Relaxed surfaces of MgPdO3 (R3c)

Miller indices refer to the conventional cell with roughly a = 5.1 Å, c = 13.6 Å. A slab's termination, or an adsorbate's site, needn't be the most stable one. Unless it was free, the lattice is the bulk crystal's, which may come from another functional.

A (01-12) slab (6 Mg, 18 O and 6 Pd atoms), relaxed in r2SCAN+rVV10 with the first 10 atoms held:
30
Lattice="5.1089 0 0 0 5.4134 0 0 0 23.9681" pbc="T T F"
O 4.37 2.53 10.87
O 3.293 5.237 10.87
Mg 0 0.589 11.213
Mg 2.554 3.296 11.213
O 1.534 1.779 12.026
O 1.02 4.486 12.026
Pd 2.554 0.198 12.718
Pd 0 2.904 12.718
O 4.313 1.082 13.098
O 3.35 3.789 13.098
O 0.678 2.219 7.154
O 1.877 4.926 7.154
Mg 0.094 0.295 7.511
Mg 2.46 3.001 7.511
O 3.575 1.447 8.209
O 4.089 4.153 8.209
Pd 0.011 2.573 8.961
Pd 2.544 5.279 8.961
O 0.8 0.757 9.399
O 1.755 3.464 9.399
O 1.764 0.091 14.568
O 0.79 2.798 14.568
Mg 5.053 0.891 14.959
Mg 2.611 3.598 14.959
O 3.585 2.093 15.743
O 4.078 4.799 15.743
Pd 2.48 0.526 16.365
Pd 0.074 3.232 16.365
O 0.843 1.472 16.855
O 1.711 4.179 16.855

A (11-20) slab (8 Mg, 24 O and 8 Pd atoms), relaxed in r2SCAN+rVV10:
40
Lattice="5.4134 0 0 0.5918 7.4199 0 0 0 24.0239" pbc="T T F"
O 1.246 1.085 7.219
O 3.55 5.569 7.393
O 5.006 3.373 7.475
Mg 2.999 3.718 8.102
Mg 3.219 7.385 8.143
Pd 5.158 1.558 8.227
Pd 5.238 5.189 8.266
O 3.188 1.87 8.925
O 5.209 7.095 8.865
O 1.505 4.486 9.196
O 4.182 4.462 9.745
O 0.423 1.861 10.035
O 2.496 7.06 9.984
Pd 2.297 1.485 10.714
Pd 2.606 5.199 10.721
Mg 5.95 7.381 10.717
Mg 0.331 3.705 10.762
O 2.255 3.348 11.468
O 0.791 5.575 11.521
O 3.859 0.779 11.749
O 1.152 0.779 12.275
O 3.498 5.575 12.503
O 4.962 3.348 12.556
Pd 5.004 1.485 13.31
Mg 3.037 3.705 13.262
Pd 5.312 5.199 13.303
Mg 3.243 7.381 13.307
O 3.129 1.861 13.989
O 5.203 7.06 14.04
O 1.475 4.462 14.279
O 4.212 4.486 14.828
O 0.482 1.87 15.099
O 2.503 7.095 15.159
Pd 2.451 1.558 15.796
Pd 2.531 5.189 15.758
Mg 5.706 3.718 15.922
Mg 5.926 7.385 15.88
O 2.299 3.373 16.548
O 0.844 5.569 16.631
O 3.953 1.085 16.805

A (0001) slab (6 Mg, 18 O and 6 Pd atoms), relaxed in r2SCAN+rVV10 with the first 12 atoms held:
30
Lattice="5.1089 0 0 -2.5545 4.4245 0 0 0 27.4457" pbc="T T F"
Mg 0 0 11.207
Pd 0 2.95 11.699
O 0.738 1.345 12.648
O -1.759 3.112 12.648
O 1.02 4.391 12.648
Mg 2.554 1.475 13.477
Pd 0 0 13.969
O 1.759 0.163 14.918
O 4.089 1.442 14.918
O 1.816 2.82 14.918
Mg 0 2.95 15.746
Pd 2.554 1.475 16.238
Pd 0 0 7.701
O 3.254 0.139 8.042
O 1.048 1.537 8.042
O 3.362 2.748 8.042
Mg 0 2.95 9.01
Pd 2.554 1.475 9.353
O -0.796 1.612 10.347
O 1.556 2.929 10.347
O -0.76 4.308 10.347
O 0.815 1.58 17.203
O -1.593 2.929 17.203
O 0.779 4.34 17.203
Mg 0 0 18.283
Pd 0 2.95 18.473
O -0.658 1.476 19.488
O 1.605 3.117 19.488
O -0.947 4.256 19.488
Mg 2.554 1.475 19.702

A (10-14) slab (8 Mg, 24 O and 8 Pd atoms), relaxed in r2SCAN+rVV10 with the first 16 atoms held:
40
Lattice="5.1089 0 0 0 7.4435 0 0 0 24.3324" pbc="T T F"
Mg 0 3.72 10.2
Mg 0 7.441 10.2
Pd 2.554 1.467 10.709
Pd 2.554 5.188 10.709
O 1.816 3.317 10.936
O 3.293 7.039 10.936
O 1.02 0.687 11.776
O 4.089 4.409 11.776
O 3.35 1.701 12.556
O 1.759 5.423 12.556
Mg 2.554 3.504 12.898
Mg 2.554 7.226 12.898
Pd 0 1.252 13.407
Pd 0 4.973 13.407
O 0.738 3.102 13.634
O 4.37 6.823 13.634
O 3.331 2.14 7.058
O 1.778 5.862 7.058
Mg 2.563 0.215 7.553
Mg 2.546 3.937 7.553
Pd 4.994 1.761 8.035
Pd 0.115 5.483 8.035
O 0.722 3.582 8.132
O 4.387 7.304 8.132
O 1.518 0.953 9.054
O 3.591 4.674 9.054
O 4.316 1.91 9.935
O 0.793 5.631 9.935
O 1.505 0.435 14.445
O 3.604 4.157 14.445
O 4.282 1.54 15.214
O 0.827 5.261 15.214
Mg 0.053 3.284 15.711
Mg 5.056 7.006 15.711
Pd 2.458 1.112 16.004
Pd 2.651 4.833 16.004
O 1.931 3.004 16.308
O 3.178 6.726 16.308
O 0.929 0.704 17.001
O 4.179 4.426 17.001
